Relaxed structures from a DFT study of SiI(CH3)3 adsorbed on Cu(111)

They can include metastable forms and reference structures, such as a clean host or a free molecule. Learned potentials proposed many of the starting structures, and made any amorphous part.

A slab (C3Cu64H9ISi), relaxed in rev-vdW-DF2 with the first 32 atoms held:
78
Lattice="10.2041 0 0 -5.102 8.837 0 0 0 25" pbc="T T F"
Cu 1.276 0.736 6
Cu 3.826 0.736 6
Cu 6.378 0.736 6
Cu 8.929 0.736 6
Cu 0 2.946 6
Cu 2.551 2.946 6
Cu 5.102 2.946 6
Cu 7.653 2.946 6
Cu -1.276 5.155 6
Cu 1.275 5.155 6
Cu 3.826 5.155 6
Cu 6.378 5.155 6
Cu -2.551 7.364 6
Cu 0 7.364 6
Cu 2.551 7.364 6
Cu 5.102 7.364 6
Cu 0 0 8.083
Cu 2.551 0 8.083
Cu 5.102 0 8.083
Cu 7.653 0 8.083
Cu -1.276 2.209 8.083
Cu 1.275 2.209 8.083
Cu 3.826 2.209 8.083
Cu 6.378 2.209 8.083
Cu -2.551 4.418 8.083
Cu 0 4.418 8.083
Cu 2.551 4.418 8.083
Cu 5.102 4.418 8.083
Cu -3.827 6.628 8.083
Cu -1.276 6.628 8.083
Cu 1.276 6.628 8.083
Cu 3.826 6.628 8.083
Cu -0.034 1.493 10.148
Cu 2.517 1.494 10.149
Cu 5.068 1.494 10.148
Cu 1.242 3.703 10.145
Cu 3.791 3.704 10.146
Cu -2.586 5.913 10.141
Cu -0.031 5.913 10.142
Cu 2.516 5.912 10.146
Cu 5.064 5.912 10.142
Cu -3.862 8.122 10.147
Cu -1.31 8.122 10.148
Cu 1.242 8.118 10.143
Cu 3.79 8.12 10.144
Cu 7.618 1.503 10.165
Cu -1.32 3.696 10.164
Cu 6.351 3.695 10.164
Cu 6.324 0.746 12.192
Cu 8.897 0.747 12.197
Cu 1.238 0.759 12.213
Cu 3.78 0.759 12.214
Cu -0.026 2.971 12.2
Cu 2.508 2.971 12.216
Cu 5.043 2.97 12.201
Cu -1.313 5.193 12.186
Cu 1.236 5.181 12.207
Cu 3.783 5.181 12.208
Cu 6.331 5.196 12.188
Cu -2.594 7.394 12.207
Cu -0.042 7.389 12.21
Cu 2.509 7.387 12.211
Cu 5.059 7.389 12.209
Cu 7.613 2.977 12.283
H -0.723 5.668 14.749
H 6.358 6.057 14.742
I 7.506 2.54 15.03
C -0.768 5.44 15.828
C 6.345 5.831 15.822
H 0.051 4.744 16.061
H 5.377 5.368 16.061
Si -2.428 4.737 16.302
H -0.594 6.381 16.375
H -3.786 6.791 16.361
C 7.707 4.232 18.104
H -1.687 3.533 18.357
H 6.748 3.757 18.352
H -2.385 5.129 18.735

A slab (C3Cu64H9ISi), relaxed in rev-vdW-DF2 with the first 32 atoms held:
78
Lattice="10.2041 0 0 -5.102 8.837 0 0 0 25" pbc="T T F"
Cu 1.276 0.736 6
Cu 3.826 0.736 6
Cu 6.378 0.736 6
Cu 8.929 0.736 6
Cu 0 2.946 6
Cu 2.551 2.946 6
Cu 5.102 2.946 6
Cu 7.653 2.946 6
Cu -1.276 5.155 6
Cu 1.275 5.155 6
Cu 3.826 5.155 6
Cu 6.378 5.155 6
Cu -2.551 7.364 6
Cu 0 7.364 6
Cu 2.551 7.364 6
Cu 5.102 7.364 6
Cu 0 0 8.083
Cu 2.551 0 8.083
Cu 5.102 0 8.083
Cu 7.653 0 8.083
Cu -1.276 2.209 8.083
Cu 1.275 2.209 8.083
Cu 3.826 2.209 8.083
Cu 6.378 2.209 8.083
Cu -2.551 4.418 8.083
Cu 0 4.418 8.083
Cu 2.551 4.418 8.083
Cu 5.102 4.418 8.083
Cu -3.827 6.628 8.083
Cu -1.276 6.628 8.083
Cu 1.276 6.628 8.083
Cu 3.826 6.628 8.083
Cu -0.034 1.494 10.149
Cu 2.518 1.491 10.145
Cu 5.066 1.491 10.143
Cu 7.618 1.494 10.147
Cu -1.31 3.703 10.148
Cu 1.241 3.703 10.149
Cu 6.343 3.703 10.148
Cu -2.585 5.912 10.146
Cu -0.035 5.913 10.145
Cu -3.858 8.122 10.143
Cu -1.311 8.121 10.146
Cu 1.238 8.121 10.14
Cu 3.793 8.122 10.142
Cu 3.791 3.712 10.165
Cu 2.525 5.904 10.164
Cu 5.058 5.905 10.164
Cu 1.234 0.761 12.21
Cu 3.785 0.758 12.211
Cu 6.335 0.761 12.209
Cu 8.885 0.766 12.208
Cu -0.047 2.969 12.214
Cu 2.498 2.956 12.195
Cu 5.072 2.954 12.194
Cu 7.615 2.968 12.213
Cu -1.318 5.181 12.215
Cu 1.217 5.179 12.2
Cu 6.351 5.18 12.201
Cu -2.591 7.39 12.209
Cu -0.044 7.39 12.206
Cu 2.505 7.404 12.187
Cu 5.064 7.403 12.188
Cu 3.785 5.186 12.282
H 2.031 7.965 14.75
H 5.17 8.151 14.75
I 3.793 4.717 15.027
C 2.061 7.74 15.829
C 5.171 7.918 15.828
H 1.194 7.107 16.069
H -4.099 7.387 16.062
Si 3.668 6.923 16.304
H 0.064 0.04 16.374
H 1.958 8.696 16.37
C 3.698 6.409 18.104
H 2.843 5.764 18.352
H 4.623 5.869 18.353
H 3.644 7.308 18.739

A slab (C3Cu64H9ISi), relaxed in rev-vdW-DF2 with the first 32 atoms held:
78
Lattice="10.2041 0 0 -5.102 8.837 0 0 0 25" pbc="T T F"
Cu 1.276 0.736 6
Cu 3.826 0.736 6
Cu 6.378 0.736 6
Cu 8.929 0.736 6
Cu 0 2.946 6
Cu 2.551 2.946 6
Cu 5.102 2.946 6
Cu 7.653 2.946 6
Cu -1.276 5.155 6
Cu 1.275 5.155 6
Cu 3.826 5.155 6
Cu 6.378 5.155 6
Cu -2.551 7.364 6
Cu 0 7.364 6
Cu 2.551 7.364 6
Cu 5.102 7.364 6
Cu 0 0 8.083
Cu 2.551 0 8.083
Cu 5.102 0 8.083
Cu 7.653 0 8.083
Cu -1.276 2.209 8.083
Cu 1.275 2.209 8.083
Cu 3.826 2.209 8.083
Cu 6.378 2.209 8.083
Cu -2.551 4.418 8.083
Cu 0 4.418 8.083
Cu 2.551 4.418 8.083
Cu 5.102 4.418 8.083
Cu -3.827 6.628 8.083
Cu -1.276 6.628 8.083
Cu 1.276 6.628 8.083
Cu 3.826 6.628 8.083
Cu -0.031 1.494 10.143
Cu 2.517 1.493 10.146
Cu 5.065 1.492 10.142
Cu 7.619 1.494 10.142
Cu -1.31 3.703 10.149
Cu 1.243 3.7 10.144
Cu 3.791 3.7 10.143
Cu 6.343 3.703 10.147
Cu -2.585 5.912 10.148
Cu -0.034 5.912 10.148
Cu 5.068 5.912 10.148
Cu -3.86 8.121 10.145
Cu -1.31 8.122 10.146
Cu 2.516 5.92 10.164
Cu 1.25 8.113 10.165
Cu 3.783 8.114 10.164
Cu 1.236 0.761 12.208
Cu 3.783 0.762 12.208
Cu 6.332 0.775 12.19
Cu 8.891 0.774 12.187
Cu -0.042 2.97 12.21
Cu 2.51 2.967 12.211
Cu 5.06 2.969 12.21
Cu 7.611 2.974 12.208
Cu -1.322 5.177 12.214
Cu 1.222 5.164 12.193
Cu 3.797 5.162 12.194
Cu 6.341 5.177 12.212
Cu -2.593 7.389 12.215
Cu -0.058 7.388 12.201
Cu 5.077 7.389 12.2
Cu 2.511 7.394 12.281
H 9.339 1.33 14.743
H 6.199 1.453 14.768
I 2.529 6.885 15.019
C 9.325 1.094 15.821
C 6.213 1.221 15.846
H 0 0.471 16.044
H 5.29 0.675 16.089
Si 7.735 0.249 16.306
H -0.784 2.046 16.37
H 6.207 2.18 16.391
C 2.628 8.562 18.104
H 3.498 7.933 18.341
H 1.716 8.005 18.358
H 7.773 0.622 18.744

A slab (C3Cu64H9ISi), relaxed in rev-vdW-DF2 with the first 32 atoms held:
78
Lattice="10.2041 0 0 -5.102 8.837 0 0 0 25" pbc="T T F"
Cu 1.276 0.736 6
Cu 3.826 0.736 6
Cu 6.378 0.736 6
Cu 8.929 0.736 6
Cu 0 2.946 6
Cu 2.551 2.946 6
Cu 5.102 2.946 6
Cu 7.653 2.946 6
Cu -1.276 5.155 6
Cu 1.275 5.155 6
Cu 3.826 5.155 6
Cu 6.378 5.155 6
Cu -2.551 7.364 6
Cu 0 7.364 6
Cu 2.551 7.364 6
Cu 5.102 7.364 6
Cu 0 0 8.083
Cu 2.551 0 8.083
Cu 5.102 0 8.083
Cu 7.653 0 8.083
Cu -1.276 2.209 8.083
Cu 1.275 2.209 8.083
Cu 3.826 2.209 8.083
Cu 6.378 2.209 8.083
Cu -2.551 4.418 8.083
Cu 0 4.418 8.083
Cu 2.551 4.418 8.083
Cu 5.102 4.418 8.083
Cu -3.827 6.628 8.083
Cu -1.276 6.628 8.083
Cu 1.276 6.628 8.083
Cu 3.826 6.628 8.083
Cu -0.033 1.492 10.145
Cu 2.516 1.494 10.146
Cu 5.066 1.493 10.145
Cu 7.618 1.492 10.149
Cu -1.311 3.702 10.149
Cu 1.242 3.699 10.144
Cu 3.791 3.701 10.146
Cu 6.342 3.701 10.148
Cu -2.587 5.912 10.147
Cu -0.035 5.91 10.142
Cu 5.067 5.91 10.148
Cu -3.86 8.123 10.143
Cu -1.312 8.123 10.14
Cu 2.517 5.923 10.165
Cu 1.252 8.117 10.164
Cu 3.783 8.117 10.165
Cu 1.236 0.761 12.211
Cu 3.782 0.762 12.204
Cu 6.327 0.776 12.199
Cu 8.893 0.778 12.196
Cu -0.043 2.97 12.211
Cu 2.509 2.968 12.21
Cu 5.058 2.97 12.215
Cu 7.61 2.975 12.214
Cu -1.322 5.179 12.208
Cu 1.223 5.169 12.19
Cu 3.792 5.166 12.201
Cu 6.339 5.177 12.213
Cu -2.593 7.389 12.209
Cu -0.058 7.385 12.186
Cu 5.08 7.386 12.193
Cu 2.503 7.386 12.282
H 0.438 4.889 14.757
H -0.763 7.798 14.754
I 2.928 7.622 15.023
C 0.648 4.991 15.835
C -0.545 7.87 15.834
H 4.751 0.089 16.071
H 1.534 4.383 16.069
Si 0.89 6.778 16.308
H -0.215 4.577 16.383
H -1.45 7.548 16.377
C 1.37 6.979 18.107
H 2.258 6.383 18.355
H 1.577 8.03 18.352
H 0.538 6.637 18.744

A slab (C3Cu64H9ISi), relaxed in rev-vdW-DF2 with the first 32 atoms held:
78
Lattice="10.2041 0 0 -5.102 8.837 0 0 0 25" pbc="T T F"
Cu 1.276 0.736 6
Cu 3.826 0.736 6
Cu 6.378 0.736 6
Cu 8.929 0.736 6
Cu 0 2.946 6
Cu 2.551 2.946 6
Cu 5.102 2.946 6
Cu 7.653 2.946 6
Cu -1.276 5.155 6
Cu 1.275 5.155 6
Cu 3.826 5.155 6
Cu 6.378 5.155 6
Cu -2.551 7.364 6
Cu 0 7.364 6
Cu 2.551 7.364 6
Cu 5.102 7.364 6
Cu 0 0 8.083
Cu 2.551 0 8.083
Cu 5.102 0 8.083
Cu 7.653 0 8.083
Cu -1.276 2.209 8.083
Cu 1.275 2.209 8.083
Cu 3.826 2.209 8.083
Cu 6.378 2.209 8.083
Cu -2.551 4.418 8.083
Cu 0 4.418 8.083
Cu 2.551 4.418 8.083
Cu 5.102 4.418 8.083
Cu -3.827 6.628 8.083
Cu -1.276 6.628 8.083
Cu 1.276 6.628 8.083
Cu 3.826 6.628 8.083
Cu 5.068 1.496 10.143
Cu 7.616 1.494 10.139
Cu -1.313 3.702 10.14
Cu 1.242 3.703 10.147
Cu 3.793 3.702 10.149
Cu 6.341 3.702 10.145
Cu -2.588 5.909 10.144
Cu -0.035 5.911 10.148
Cu 2.516 5.91 10.15
Cu 5.068 5.909 10.148
Cu -1.31 8.12 10.146
Cu 1.24 8.121 10.147
Cu 3.792 8.118 10.145
Cu -0.024 1.486 10.163
Cu 2.507 1.488 10.166
Cu -3.862 8.13 10.165
Cu 3.803 0.759 12.193
Cu 6.335 0.762 12.208
Cu 8.869 0.761 12.185
Cu -0.05 2.983 12.19
Cu 2.512 2.985 12.203
Cu 5.061 2.97 12.211
Cu 7.607 2.971 12.202
Cu -1.319 5.178 12.209
Cu 1.231 5.183 12.214
Cu 3.783 5.179 12.218
Cu 6.335 5.176 12.21
Cu -2.582 7.372 12.194
Cu -0.039 7.386 12.213
Cu 2.504 7.386 12.21
Cu 5.048 7.376 12.199
Cu 1.226 0.763 12.281
H 8.091 0.444 14.757
H -0.809 3.308 14.752
I 1.592 0.493 15.031
C 8.311 0.361 15.835
C -0.606 3.198 15.831
H 0.297 3.778 16.069
H 3.369 8.135 16.067
Si -0.423 1.405 16.306
H 7.419 0.71 16.383
H -1.459 3.639 16.375
C 0.05 1.2 18.106
H 0.961 1.765 18.347
H 0.217 0.144 18.362
H -0.768 1.581 18.74
